Relaxed structures from a DFT study of Ni on Al's site in ScAl7N8 (Cm)

They can include metastable forms and reference structures, such as a clean host or a free molecule. Learned potentials proposed many of the starting structures, and made any amorphous part.

A periodic cell (Al27N32NiSc4, charge -1, atomic moments summing to 1.8 μB), relaxed in r2SCAN:
64
Lattice="-5.0116 6.3218 5.4805 5.0116 6.3218 -5.4805 -5.0257 6.3218 -5.484" pbc="T T T"
Al 0.01 11.055 -8.204
N -0.632 9.476 -7.419
Ni -2.486 12.654 -7.356
Al -2.521 9.482 -7.333
N -0.433 12.643 -7.291
Al 0.026 6.322 -5.456
N 1.98 6.323 -5.464
Sc 4.99 6.322 -5.472
Al -4.991 9.486 -5.459
N -3.039 9.478 -5.469
Sc -0.006 9.487 -5.483
N 2.065 9.501 -5.501
Sc -4.998 12.644 -5.509
Al -4.992 15.802 -5.458
N -3.039 15.809 -5.47
N -2.971 12.641 -5.386
N -0.605 7.809 -4.512
Al -2.481 7.888 -4.542
Al 2.544 7.939 -4.537
N -5.607 8.002 -4.494
N -5.605 10.975 -4.499
Al -2.466 11.079 -4.536
N -0.579 11.151 -4.482
Al -2.467 14.207 -4.537
N -5.604 14.312 -4.499
N -5.607 17.286 -4.494
N 1.889 4.629 -2.787
N 1.883 8.026 -2.799
N -3.08 4.721 -2.737
Al 0.026 4.748 -2.746
Al -5.002 7.911 -2.724
N -3.08 7.925 -2.736
Al 0.023 7.899 -2.748
Al -4.986 11.045 -2.741
N -3.081 11.044 -2.716
Al 0.035 11.084 -2.726
Al -4.986 14.243 -2.741
N -3.081 14.244 -2.717
N -0.638 6.323 -1.962
Al -7.534 9.489 -1.856
N -5.646 9.49 -1.939
N -0.632 12.645 -1.932
Al -2.442 3.166 -1.833
N -0.535 3.154 -1.819
Al -2.53 6.322 -1.845
Al -2.444 9.48 -1.83
N -0.537 9.493 -1.818
Al -7.459 12.646 -1.828
N -5.54 12.644 -1.827
Al -2.515 12.644 -1.844
Al -4.991 6.322 0.022
N -3.023 6.323 0.024
Sc -5.019 9.479 -0.003
N -2.949 9.468 -0.016
N -7.981 12.644 -0.008
Al -2.461 4.734 0.946
Al -2.461 7.911 0.946
Al -2.467 11.031 0.948
Al -7.491 11.078 0.938
N -5.591 7.814 0.998
N -5.614 11.156 0.97
N -3.069 4.775 2.763
Al -4.976 7.884 2.755
N -3.068 7.874 2.763

A periodic cell (Al27N32NiSc4, charge +1, atomic moments summing to 1.7 μB), relaxed in r2SCAN:
64
Lattice="-5.0116 6.3218 5.4805 5.0116 6.3218 -5.4805 -5.0257 6.3218 -5.484" pbc="T T T"
Al -0.007 11.011 -8.233
N -0.639 9.469 -7.419
Al -2.513 9.465 -7.313
Ni -2.457 12.645 -7.304
N -0.568 12.645 -7.292
Al 0.019 6.323 -5.46
N 1.974 6.323 -5.476
Al -5 9.491 -5.463
N -3.045 9.477 -5.467
Sc -0.002 9.473 -5.484
N 2.069 9.485 -5.487
Sc -4.992 12.645 -5.504
N -2.876 12.644 -5.485
Al -5 15.799 -5.463
N -3.045 15.812 -5.467
Al 2.555 7.91 -4.564
N -0.594 7.807 -4.488
Al -2.482 7.882 -4.538
N -5.609 7.998 -4.507
N -5.6 10.992 -4.51
Al -2.452 11.035 -4.526
N -0.583 11.143 -4.489
N -5.6 14.298 -4.51
Al -2.452 14.254 -4.526
N -5.609 17.291 -4.507
Al -5.018 7.956 -2.753
N -3.111 4.739 -2.723
N 1.941 4.737 -2.741
Al 0.01 4.77 -2.733
N -3.111 7.907 -2.723
Al 0.01 7.876 -2.734
N 1.941 7.909 -2.741
N -3.084 11.048 -2.733
Al -4.994 11.056 -2.742
Al 0.029 11.079 -2.728
Al -4.994 14.233 -2.742
N -3.084 14.241 -2.732
N -0.642 6.323 -1.93
N -5.651 9.498 -1.938
Al -2.513 12.645 -1.852
N -0.63 12.645 -1.941
Al -2.449 3.167 -1.83
N -0.524 3.172 -1.83
Al -2.522 6.323 -1.836
Al -7.525 9.502 -1.832
Al -2.45 9.479 -1.83
N -0.525 9.473 -1.83
Al -7.454 12.644 -1.831
N -5.541 12.645 -1.828
N -3.055 6.323 0.009
Sc -5.014 9.494 -0.004
N -2.943 9.482 -0.006
N -7.965 12.644 -0.008
Al -5.002 6.323 0.068
Al -2.463 4.73 0.94
Al -2.463 7.916 0.94
Al -7.494 11.085 0.943
Al -2.457 11.058 0.916
N -5.594 7.824 0.992
N -5.606 11.16 0.993
N -3.075 4.758 2.751
Al -4.982 7.888 2.752
N -3.075 7.888 2.752
Sc -5.011 6.323 5.472

A periodic cell (Al27N32NiSc4, charge +1, atomic moments summing to 3.4 μB), relaxed in r2SCAN:
64
Lattice="-5.0116 6.3218 5.4805 5.0116 6.3218 -5.4805 -5.0257 6.3218 -5.484" pbc="T T T"
Al 0.018 11.03 -8.228
N -0.648 9.479 -7.431
Al -2.525 9.463 -7.313
Ni -2.456 12.645 -7.315
N -0.488 12.645 -7.297
Al 0.02 6.323 -5.459
N 1.974 6.323 -5.47
Al -5.004 9.483 -5.462
N -3.049 9.479 -5.469
Sc -0.006 9.482 -5.494
N 2.064 9.489 -5.481
Sc -4.989 12.644 -5.509
N -2.869 12.645 -5.462
Al -5.004 15.806 -5.461
N -3.049 15.81 -5.469
Al 2.552 7.914 -4.56
N -0.593 7.813 -4.497
Al -2.48 7.885 -4.541
N -5.611 7.996 -4.499
N -5.594 10.99 -4.512
Al -2.465 11.023 -4.512
N -0.596 11.154 -4.496
N -5.594 14.299 -4.512
Al -2.465 14.267 -4.511
N -5.612 17.293 -4.499
N -3.085 4.729 -2.726
N 1.917 4.736 -2.742
Al -0.007 4.757 -2.735
Al -4.993 7.937 -2.748
N -3.085 7.917 -2.726
Al -0.007 7.889 -2.735
N 1.917 7.91 -2.742
N -3.089 11.047 -2.721
Al -4.997 11.054 -2.742
Al 0.025 11.084 -2.73
Al -4.998 14.235 -2.742
N -3.089 14.242 -2.721
N -5.658 9.488 -1.95
N -0.639 6.323 -1.934
N -0.634 12.645 -1.941
Al -2.445 3.164 -1.823
N -0.529 3.159 -1.828
Al -2.525 6.323 -1.837
Al -7.536 9.504 -1.833
Al -2.444 9.481 -1.823
N -0.528 9.486 -1.827
Al -7.459 12.645 -1.832
N -5.544 12.645 -1.828
Al -2.517 12.645 -1.845
Al -4.976 6.323 0.045
N -3.039 6.323 0.016
Sc -5.018 9.486 -0.013
N -2.947 9.478 -0.001
N -7.964 12.645 -0.008
Al -2.456 4.734 0.937
Al -2.456 7.911 0.937
Al -7.492 11.083 0.94
Al -2.46 11.054 0.921
N -5.607 7.813 0.985
N -5.604 11.155 0.984
N -3.078 4.758 2.747
N -3.078 7.887 2.747
Al -4.987 7.883 2.75
Sc -5.013 6.323 5.475

A periodic cell (Al27N32NiSc4, charge +3), relaxed in r2SCAN:
64
Lattice="-5.0116 6.3218 5.4805 5.0116 6.3218 -5.4805 -5.0257 6.3218 -5.484" pbc="T T T"
Al 0.013 10.971 -8.242
N -0.636 9.456 -7.41
Al -2.494 9.432 -7.271
Ni -2.427 12.636 -7.315
N -0.585 12.635 -7.285
N -2.825 12.634 -5.567
Al 0.02 6.311 -5.459
N 1.972 6.312 -5.472
Al -5.005 9.481 -5.451
N -3.05 9.46 -5.455
Sc 0.017 9.46 -5.476
N 2.085 9.465 -5.466
Sc -4.992 12.634 -5.507
Al -5.004 15.786 -5.455
N -3.049 15.807 -5.456
Al 2.576 7.879 -4.586
N -0.586 7.795 -4.476
Al -2.478 7.873 -4.519
N -5.604 7.979 -4.5
N -5.591 10.989 -4.509
Al -2.437 10.984 -4.513
N -0.585 11.129 -4.482
N -5.59 14.281 -4.508
Al -2.435 14.285 -4.511
N -5.602 17.287 -4.501
Al -5 7.973 -2.761
N -3.107 4.723 -2.705
Al -0.044 4.768 -2.714
N 1.937 4.811 -2.677
N 1.934 7.817 -2.683
N -3.109 7.901 -2.705
Al -0.043 7.855 -2.714
N -3.083 11.043 -2.739
Al -4.994 11.051 -2.74
Al 0.028 11.067 -2.717
Al -4.993 14.214 -2.739
N -3.083 14.224 -2.738
N -0.675 6.312 -1.912
N -5.65 9.489 -1.929
Al -2.508 12.633 -1.85
N -0.626 12.635 -1.933
Al -2.445 3.146 -1.818
N -0.517 3.163 -1.819
Al -2.543 6.313 -1.816
Al -7.509 9.512 -1.794
Al -2.447 9.477 -1.817
N -0.52 9.462 -1.822
Al -7.437 12.633 -1.825
N -5.536 12.632 -1.821
N -3.058 6.312 0.025
Sc -4.997 9.484 0.005
N -2.928 9.481 0.018
Sc -10.006 12.633 -0.009
N -7.931 12.633 0.005
Al -4.988 6.311 0.104
Al -2.451 4.719 0.948
Al -2.45 7.905 0.949
Al -2.433 11.067 0.892
N -5.595 7.814 0.999
Al -7.488 11.071 0.96
N -5.596 11.15 1.005
N -3.075 4.735 2.757
Al -4.982 7.88 2.764
N -3.073 7.89 2.758

A periodic cell (Al27N32NiSc4, charge +3, atomic moments summing to 1.7 μB), relaxed in r2SCAN:
64
Lattice="-5.0116 6.3218 5.4805 5.0116 6.3218 -5.4805 -5.0257 6.3218 -5.484" pbc="T T T"
Al 0.009 11.001 -8.252
N -0.649 9.476 -7.435
Al -2.514 9.458 -7.288
Ni -2.448 12.645 -7.295
N -0.572 12.645 -7.287
Al 0.014 6.323 -5.464
Al -5.007 9.493 -5.462
N -3.049 9.48 -5.464
Sc -0.003 9.475 -5.496
N 2.067 9.481 -5.477
Sc -4.995 12.645 -5.501
N -2.828 12.644 -5.503
Al -5.007 15.796 -5.461
N -3.048 15.809 -5.464
Al 2.561 7.899 -4.594
N -0.59 7.806 -4.489
Al -2.487 7.888 -4.533
N -5.609 7.991 -4.513
N -5.598 10.995 -4.512
Al -2.451 11.005 -4.505
N -0.589 11.14 -4.486
N -5.598 14.294 -4.512
Al -2.451 14.284 -4.505
N -5.61 17.298 -4.513
Al -5.002 7.966 -2.772
N -3.104 4.739 -2.716
Al -0.034 4.779 -2.729
N 1.94 4.808 -2.734
N 1.94 7.838 -2.734
N -3.104 7.908 -2.716
Al -0.034 7.867 -2.728
N -3.083 11.047 -2.728
Al -4.997 11.059 -2.749
Al 0.028 11.072 -2.726
Al -4.997 14.231 -2.749
N -3.083 14.242 -2.728
N -5.66 9.492 -1.954
N -0.626 12.644 -1.952
N -0.655 6.323 -1.917
Al -2.515 12.644 -1.857
Al -2.448 3.167 -1.821
N -0.517 3.175 -1.831
Al -2.531 6.323 -1.821
Al -7.524 9.51 -1.807
Al -2.447 9.479 -1.821
N -0.517 9.47 -1.831
Al -7.449 12.645 -1.835
N -5.534 12.645 -1.827
N -3.066 6.323 0.017
Sc -5.014 9.492 -0.016
N -2.944 9.486 0.004
N -7.94 12.645 -0.008
N -3.035 12.645 -0.009
Al -4.997 6.323 0.086
Al -2.461 4.731 0.935
Al -2.461 7.914 0.935
Al -7.498 11.08 0.947
Al -2.451 11.069 0.886
N -5.601 7.828 0.995
N -5.601 11.161 0.991
N -3.073 4.746 2.749
N -3.073 7.899 2.749
Al -4.984 7.895 2.754
Sc -5 6.323 5.458

A periodic cell (Al27N32NiSc4, charge -3), relaxed in r2SCAN:
64
Lattice="-5.0116 6.3218 5.4805 5.0116 6.3218 -5.4805 -5.0257 6.3218 -5.484" pbc="T T T"
Al -0.012 11.071 -8.201
N -0.619 9.47 -7.429
Al -2.516 9.55 -7.307
N -0.326 12.642 -7.283
Al -2.531 15.787 -7.343
Ni -2.76 12.093 -6.999
Al 0.038 6.327 -5.465
Al -4.982 9.497 -5.458
Sc -0.002 9.495 -5.49
N 2.066 9.521 -5.503
Al -4.98 15.798 -5.468
N -3.032 15.827 -5.468
N -3.052 9.417 -5.435
N -2.964 12.717 -5.201
Al -2.468 11.08 -4.592
N -0.604 7.81 -4.537
Al -2.475 7.869 -4.533
Al 2.524 7.939 -4.518
N -5.627 8.009 -4.494
N -5.604 10.979 -4.502
N -0.567 11.154 -4.478
N -5.587 14.313 -4.516
Al -2.445 14.265 -4.497
N -5.585 17.297 -4.52
N 1.879 4.538 -2.958
N -3.089 4.706 -2.753
N -3.106 7.946 -2.755
Al 0.033 7.89 -2.759
N 1.85 8.059 -2.83
Al -4.975 11.046 -2.757
Al -4.975 14.246 -2.763
Al 0.072 4.813 -2.707
Al -5.038 7.901 -2.713
N -3.073 11.038 -2.721
Al 0.044 11.088 -2.731
N -3.071 14.276 -2.689
N -0.753 6.366 -2.008
N -5.648 9.5 -1.934
Al -2.438 9.474 -1.861
Al -2.505 12.652 -1.88
N -0.617 12.662 -1.946
Al -2.433 3.19 -1.824
N -0.531 3.17 -1.812
Al -2.623 6.337 -1.847
N -0.534 9.507 -1.825
N -5.528 12.646 -1.837
Al -7.447 12.656 -1.825
Sc 0.081 6.295 -0.109
N -2.924 9.454 -0.056
Sc -0.014 0.025 0.002
Al -5.014 6.337 0.019
Sc -4.99 9.509 0
N -7.98 12.638 -0.009
N -3.021 12.654 -0.022
N -3.03 6.33 0.05
Al -2.439 7.915 0.947
Al -2.44 11.036 0.876
Al -7.481 11.085 0.941
Al -2.455 4.748 0.951
N -5.564 7.854 1.007
N -5.613 11.177 0.972
N -3.062 4.788 2.771
Al -4.947 7.917 2.758
N -3.047 7.883 2.773

A periodic cell (Al27N32NiSc4, charge -2, atomic moments summing to 1 μB), relaxed in r2SCAN:
64
Lattice="-5.0116 6.3218 5.4805 5.0116 6.3218 -5.4805 -5.0257 6.3218 -5.484" pbc="T T T"
Al 0.009 11.066 -8.208
N -0.634 9.48 -7.431
Al -2.522 9.503 -7.348
N -0.294 12.645 -7.287
Al -2.52 15.788 -7.347
Ni -2.696 12.646 -7.197
Al 0.037 6.324 -5.472
N 1.99 6.323 -5.48
Sc 4.998 6.324 -5.474
Al -4.985 9.494 -5.465
N -3.034 9.492 -5.476
Sc 0.009 9.488 -5.497
N 2.078 9.508 -5.501
Al -4.984 15.797 -5.464
N -3.033 15.799 -5.475
N -2.949 12.645 -5.248
Al -2.473 7.897 -4.556
N -0.602 7.809 -4.536
Al 2.547 7.928 -4.536
N -5.602 8.005 -4.505
N -5.584 10.985 -4.513
Al -2.449 11.07 -4.504
N -0.562 11.142 -4.479
Al -2.45 14.22 -4.504
N -5.584 14.306 -4.513
N -5.601 17.286 -4.506
N 1.874 4.629 -2.829
N -3.079 4.695 -2.764
Al 0.028 4.779 -2.758
Al 0.029 7.869 -2.758
N -3.078 7.951 -2.764
N 1.874 8.019 -2.829
Al -4.975 11.045 -2.755
Al -4.976 14.246 -2.754
Al -5.002 7.903 -2.727
N -3.07 11.034 -2.692
Al 0.053 11.075 -2.73
N -3.071 14.258 -2.693
N -0.73 6.324 -2.005
N -5.644 9.489 -1.951
Al -2.611 6.323 -1.856
Al -2.504 12.646 -1.851
N -0.617 12.646 -1.942
Al -2.43 3.178 -1.83
N -0.525 3.159 -1.823
Al -2.428 9.469 -1.832
N -0.523 9.489 -1.823
Al -7.445 12.646 -1.829
N -5.529 12.645 -1.841
Sc 0.073 6.324 -0.096
Al -4.989 6.324 0.021
N -3.017 6.324 0.043
Sc -5.001 9.481 -0.016
N -2.932 9.462 -0.023
N -7.979 12.646 -0.013
Al -2.439 4.742 0.939
Al -2.439 7.906 0.94
Al -2.464 11.04 0.945
Al -7.485 11.073 0.924
N -5.613 11.16 0.944
N -5.574 7.828 1.002
N -3.055 4.775 2.758
Al -4.959 7.894 2.751
N -3.056 7.872 2.758

A periodic cell (Al27N32NiSc4, atomic moments summing to 2.6 μB), relaxed in r2SCAN:
64
Lattice="-5.0116 6.3218 5.4805 5.0116 6.3218 -5.4805 -5.0257 6.3218 -5.484" pbc="T T T"
Al 0.011 11.037 -8.219
N -0.637 9.477 -7.421
Al -2.517 9.482 -7.319
Ni -2.44 12.645 -7.311
N -0.481 12.645 -7.299
Al 0.024 6.323 -5.459
N 1.979 6.323 -5.473
Sc 5.004 6.323 -5.482
Al -4.996 9.487 -5.461
N -3.042 9.48 -5.467
Sc -0.005 9.481 -5.485
N 2.067 9.485 -5.486
N -2.938 12.644 -5.452
Al -4.997 15.801 -5.461
N -3.043 15.808 -5.468
N -0.596 7.81 -4.502
Al -2.478 7.886 -4.54
Al 2.55 7.913 -4.543
N -5.608 7.998 -4.499
N -5.603 10.982 -4.506
Al -2.462 11.061 -4.535
N -0.584 11.149 -4.49
Al -2.462 14.227 -4.536
N -5.603 14.306 -4.506
N -5.608 17.291 -4.499
N -3.09 4.724 -2.73
N 1.91 4.721 -2.746
Al 0.009 4.766 -2.738
Al -5.001 7.933 -2.739
N -3.091 7.922 -2.73
Al 0.009 7.879 -2.738
N 1.909 7.925 -2.748
N -3.084 11.048 -2.729
Al -4.992 11.05 -2.743
Al 0.03 11.08 -2.731
Al -4.992 14.239 -2.744
N -3.084 14.24 -2.728
N -0.657 6.323 -1.947
N -5.649 9.491 -1.94
Al -2.514 12.644 -1.85
N -0.629 12.644 -1.939
Al -2.443 3.162 -1.83
N -0.528 3.163 -1.826
Al -2.537 6.323 -1.842
Al -7.53 9.486 -1.84
Al -2.444 9.483 -1.829
N -0.529 9.483 -1.826
Al -7.457 12.645 -1.829
N -5.542 12.645 -1.829
Al -4.992 6.323 0.041
N -3.039 6.323 0.02
Sc 0.019 6.322 -0.029
Sc -5.017 9.486 -0.005
N -2.945 9.482 -0.004
N -7.972 12.644 -0.007
Al -2.461 4.73 0.941
Al -2.461 7.915 0.942
Al -7.489 11.08 0.94
Al -2.462 11.055 0.938
N -5.596 7.819 0.991
N -5.608 11.158 0.979
Al -4.982 7.887 2.75
N -3.073 4.759 2.755
N -3.073 7.888 2.756

A periodic cell (Al27N32NiSc4, charge +2, atomic moments summing to 0.9 μB), relaxed in r2SCAN:
64
Lattice="-5.0116 6.3218 5.4805 5.0116 6.3218 -5.4805 -5.0257 6.3218 -5.484" pbc="T T T"
Al 0.009 10.995 -8.249
N -0.641 9.475 -7.421
Al -2.503 9.46 -7.29
Ni -2.449 12.645 -7.295
N -0.574 12.645 -7.288
Al 0.017 6.323 -5.467
Al -5.002 9.493 -5.462
N -3.048 9.481 -5.464
Sc 0.003 9.472 -5.484
N 2.072 9.481 -5.479
Sc -5.009 12.644 -5.497
N -2.864 12.645 -5.507
Al -5.002 15.796 -5.462
N -3.047 15.808 -5.464
Al 2.562 7.896 -4.592
N -0.594 7.806 -4.49
Al -2.482 7.879 -4.54
N -5.611 7.996 -4.51
N -5.601 10.99 -4.508
Al -2.448 11.019 -4.513
N -0.588 11.141 -4.488
N -5.601 14.299 -4.508
Al -2.448 14.27 -4.513
N -5.611 17.293 -4.51
Al -5.002 7.972 -2.769
N -3.105 4.737 -2.72
Al -0.026 4.78 -2.735
N 1.936 4.797 -2.738
N 1.936 7.848 -2.738
N -3.105 7.908 -2.72
Al -0.026 7.866 -2.735
N -3.084 11.048 -2.734
Al -4.996 11.059 -2.742
Al 0.029 11.078 -2.729
Al -4.996 14.231 -2.742
N -3.084 14.241 -2.734
N -0.653 6.323 -1.921
N -5.652 9.493 -1.941
Al -2.511 12.645 -1.857
N -0.627 12.645 -1.946
Al -2.448 3.164 -1.826
N -0.518 3.176 -1.832
Al -2.528 6.323 -1.83
Al -7.514 9.507 -1.81
Al -2.447 9.482 -1.826
N -0.517 9.47 -1.832
Al -7.447 12.644 -1.828
N -5.542 12.645 -1.829
N -3.063 6.323 0.011
Sc -5.009 9.495 -0.003
N -2.939 9.487 0.002
N -7.96 12.645 -0.01
N -3.04 12.645 -0.006
Al -4.999 6.323 0.087
Al -2.462 4.73 0.939
Al -2.462 7.916 0.939
Al -7.494 11.088 0.94
Al -2.449 11.072 0.888
N -5.6 7.826 0.992
N -5.606 11.162 0.99
N -3.075 4.744 2.75
Al -4.983 7.89 2.752
N -3.075 7.901 2.751
Sc -5 6.323 5.464

A periodic cell (Al27N32NiSc4, charge +2, atomic moments summing to 2.5 μB), relaxed in r2SCAN:
64
Lattice="-5.0116 6.3218 5.4805 5.0116 6.3218 -5.4805 -5.0257 6.3218 -5.484" pbc="T T T"
Al 0.003 11.005 -8.247
N -0.649 9.47 -7.433
Al -2.525 9.451 -7.305
Ni -2.448 12.645 -7.308
N -0.541 12.644 -7.295
Al 0.016 6.323 -5.458
N 1.972 6.323 -5.476
Al -5.006 9.488 -5.464
N -3.048 9.473 -5.465
Sc -0.007 9.475 -5.495
N 2.063 9.487 -5.481
Sc -4.981 12.645 -5.504
N -2.83 12.645 -5.483
Al -5.006 15.801 -5.464
N -3.048 15.816 -5.465
Al 2.552 7.91 -4.573
N -0.59 7.81 -4.484
Al -2.486 7.881 -4.535
N -5.613 7.996 -4.51
N -5.597 10.996 -4.514
Al -2.459 11.009 -4.511
N -0.593 11.144 -4.491
N -5.597 14.294 -4.514
Al -2.459 14.28 -4.511
N -5.614 17.293 -4.51
Al -5.009 7.963 -2.767
N -3.102 4.739 -2.718
N 1.95 4.745 -2.733
Al -0.005 4.763 -2.728
N -3.102 7.907 -2.717
Al -0.005 7.882 -2.728
N 1.95 7.901 -2.733
N -3.086 11.045 -2.727
Al -4.997 11.062 -2.746
Al 0.026 11.082 -2.726
Al -4.997 14.228 -2.746
N -3.086 14.245 -2.727
N -5.66 9.497 -1.952
N -0.632 6.323 -1.925
Al -2.519 12.645 -1.85
N -0.635 12.644 -1.946
Al -2.449 3.166 -1.82
N -0.523 3.168 -1.831
Al -2.516 6.323 -1.831
Al -7.536 9.517 -1.824
Al -2.449 9.48 -1.82
N -0.523 9.477 -1.831
Al -7.457 12.644 -1.838
N -5.54 12.645 -1.825
N -3.056 6.323 0.008
Sc -5.018 9.492 -0.014
N -2.949 9.481 0
N -7.953 12.645 -0.009
Al -4.989 6.323 0.077
Al -2.462 4.733 0.936
Al -2.462 7.913 0.936
Al -7.498 11.087 0.945
Al -2.46 11.058 0.907
N -5.604 7.823 0.99
N -5.601 11.158 0.996
N -3.078 4.758 2.746
N -3.078 7.887 2.746
Al -4.985 7.886 2.755
Sc -5.009 6.323 5.465

A periodic cell (Al27N32NiSc4, charge -1, atomic moments summing to 1.8 μB), relaxed in r2SCAN:
64
Lattice="-5.0116 6.3218 5.4805 5.0116 6.3218 -5.4805 -5.0257 6.3218 -5.484" pbc="T T T"
Al 0.019 11.04 -8.198
N -0.642 9.472 -7.422
Al -2.521 9.478 -7.324
Al -2.448 12.642 -7.303
N -0.536 12.642 -7.301
N 2.121 6.32 -5.47
Sc -0.018 9.434 -5.472
Al -4.988 9.467 -5.458
N -3.039 9.478 -5.468
N 2.06 9.465 -5.477
Sc -5.026 12.642 -5.454
N -2.949 12.642 -5.476
Al -4.987 15.818 -5.457
N -3.039 15.806 -5.468
Al -2.48 7.873 -4.526
Al 2.557 7.9 -4.532
N -5.589 7.998 -4.476
N -5.617 10.944 -4.522
Al -2.462 11.067 -4.541
N -0.582 11.146 -4.51
Al -2.461 14.217 -4.541
N -5.617 14.34 -4.522
N -5.59 17.287 -4.476
N -0.629 7.851 -4.415
Al -4.996 11.04 -2.765
Al -4.996 14.245 -2.764
N -3.091 4.728 -2.704
Al 0.026 4.761 -2.713
N 1.939 4.755 -2.714
Al -4.992 7.921 -2.718
N -3.091 7.913 -2.704
Al 0.027 7.879 -2.713
N 1.94 7.885 -2.713
N -3.081 11.043 -2.735
Al 0.027 11.074 -2.748
N -3.081 14.241 -2.735
N -5.578 12.642 -1.996
N -0.622 12.642 -1.976
N -0.621 6.32 -1.895
N -5.653 9.49 -1.942
N -0.525 3.145 -1.811
Al -2.441 3.155 -1.82
Al -2.505 6.32 -1.83
Al -7.531 9.485 -1.844
Al -2.44 9.486 -1.82
N -0.524 9.495 -1.81
Al -7.465 12.642 -1.848
Al -2.512 12.642 -1.842
Al -4.983 6.32 0.023
N -3.032 6.321 0.022
Sc -5.029 9.528 0.008
N -2.951 9.497 0.003
N -7.993 12.642 -0.016
Ni -5.001 12.642 -0.047
Sc -0.053 12.642 -0.013
Al -2.471 4.714 0.937
Al -2.471 7.927 0.937
Al -2.455 11.062 0.948
N -5.593 7.817 0.97
Al -7.492 11.09 0.954
N -5.642 11.111 1.064
N -3.083 4.742 2.746
Al -4.985 7.888 2.732
N -3.084 7.898 2.746

A periodic cell (Al27N32NiSc4, charge +1, atomic moments summing to 1.8 μB), relaxed in r2SCAN:
64
Lattice="-5.0116 6.3218 5.4805 5.0116 6.3218 -5.4805 -5.0257 6.3218 -5.484" pbc="T T T"
Al 0.007 11.057 -8.217
N -0.636 9.488 -7.428
Al -2.52 9.475 -7.323
Al -2.442 12.642 -7.295
N -0.53 12.642 -7.3
Ni -0.069 6.32 -5.478
N 1.915 6.32 -5.477
Al -5.003 9.469 -5.461
N -3.034 9.467 -5.463
Sc -0.01 9.486 -5.493
N 2.055 9.486 -5.486
Sc -5.039 12.642 -5.468
N -2.963 12.642 -5.478
Al -5.003 15.815 -5.461
N -3.034 15.818 -5.463
N -0.57 7.818 -4.455
Al -2.469 7.892 -4.526
Al 2.518 7.935 -4.526
N -5.629 7.959 -4.512
N -5.613 10.952 -4.5
Al -2.47 11.074 -4.544
N -0.586 11.154 -4.492
Al -2.47 14.21 -4.544
N -5.614 14.332 -4.5
N -5.629 17.326 -4.512
Al -4.971 11.011 -2.757
Al -4.971 14.274 -2.757
N -3.087 4.732 -2.733
Al 0.052 4.764 -2.692
N 1.946 4.754 -2.712
Al -5.005 7.905 -2.737
N -3.087 7.909 -2.733
Al 0.053 7.876 -2.691
N 1.946 7.887 -2.712
N -3.076 11.035 -2.734
Al 0.015 11.078 -2.731
N -3.076 14.249 -2.734
N -0.628 6.32 -1.924
N -5.647 9.474 -1.947
Al -7.447 12.642 -1.85
N -5.515 12.642 -1.902
Al -2.551 12.642 -1.876
N -0.657 12.642 -1.912
Al -2.441 3.166 -1.829
N -0.523 3.161 -1.823
Al -2.516 6.321 -1.837
Al -7.531 9.487 -1.843
Al -2.44 9.475 -1.829
N -0.523 9.479 -1.823
Al -4.979 6.32 0.027
N -3.029 6.32 0.017
Sc -5.021 9.476 -0.012
N -2.956 9.475 -0.006
Sc -9.963 12.642 -0.017
N -7.881 12.642 -0.011
Al -2.472 4.727 0.943
Al -2.472 7.913 0.943
N -5.597 7.808 0.988
Al -2.493 11.027 0.955
Al -7.481 11.07 0.955
N -5.582 11.144 1.026
Al -4.997 7.885 2.749
N -3.078 4.76 2.761
N -3.078 7.88 2.761

A periodic cell (Al27N32NiSc4, charge +1, atomic moments summing to 3.4 μB), relaxed in r2SCAN:
64
Lattice="-5.0116 6.3218 5.4805 5.0116 6.3218 -5.4805 -5.0257 6.3218 -5.484" pbc="T T T"
Al 0.019 11.046 -8.208
N -0.632 9.483 -7.414
Al -2.516 9.475 -7.324
Al -2.437 12.642 -7.305
N -0.527 12.642 -7.309
Ni 0.055 6.32 -5.465
N 2.035 6.32 -5.464
Al -4.988 9.479 -5.457
N -3.03 9.478 -5.468
Sc -0.026 9.454 -5.482
N 2.045 9.479 -5.481
N -2.962 12.642 -5.485
Al -4.988 15.805 -5.456
N -3.03 15.807 -5.468
N -0.617 7.766 -4.451
Al -2.525 7.88 -4.536
Al 2.558 7.937 -4.529
N -5.602 7.997 -4.492
N -5.612 10.967 -4.503
Al -2.467 11.076 -4.546
N -0.58 11.144 -4.507
Al -2.467 14.209 -4.546
N -5.612 14.317 -4.503
N -5.602 17.287 -4.492
N -3.085 4.724 -2.722
Al 0.052 4.747 -2.697
N 1.944 4.752 -2.721
Al -4.993 7.916 -2.728
N -3.086 7.916 -2.722
Al 0.052 7.893 -2.697
N 1.944 7.889 -2.721
Al -4.982 11.023 -2.75
N -3.079 11.045 -2.733
Al 0.029 11.08 -2.742
N -3.079 14.239 -2.734
Al -4.982 14.261 -2.75
N -0.638 6.32 -1.962
N -0.634 12.642 -1.954
N -5.643 9.479 -1.934
N -5.541 12.642 -1.865
Al -2.513 12.642 -1.875
Al -2.446 3.159 -1.825
N -0.524 3.155 -1.823
Al -2.532 6.32 -1.845
Al -7.527 9.487 -1.843
Al -2.445 9.482 -1.825
N -0.524 9.485 -1.823
Al -7.474 12.642 -1.825
Al -4.98 6.32 0.018
N -3.024 6.32 0.012
Sc -0.012 6.32 0
Sc -5.038 9.508 -0.001
N -2.966 9.483 -0.001
N -7.988 12.642 -0.003
Sc -0.027 12.642 -0.01
Al -2.473 4.726 0.941
Al -2.473 7.914 0.941
Al -7.537 11.083 0.945
N -5.591 7.818 0.974
Al -2.454 11.025 0.952
N -5.628 11.196 1.029
Al -4.982 7.882 2.739
N -3.071 4.755 2.758
N -3.071 7.885 2.758
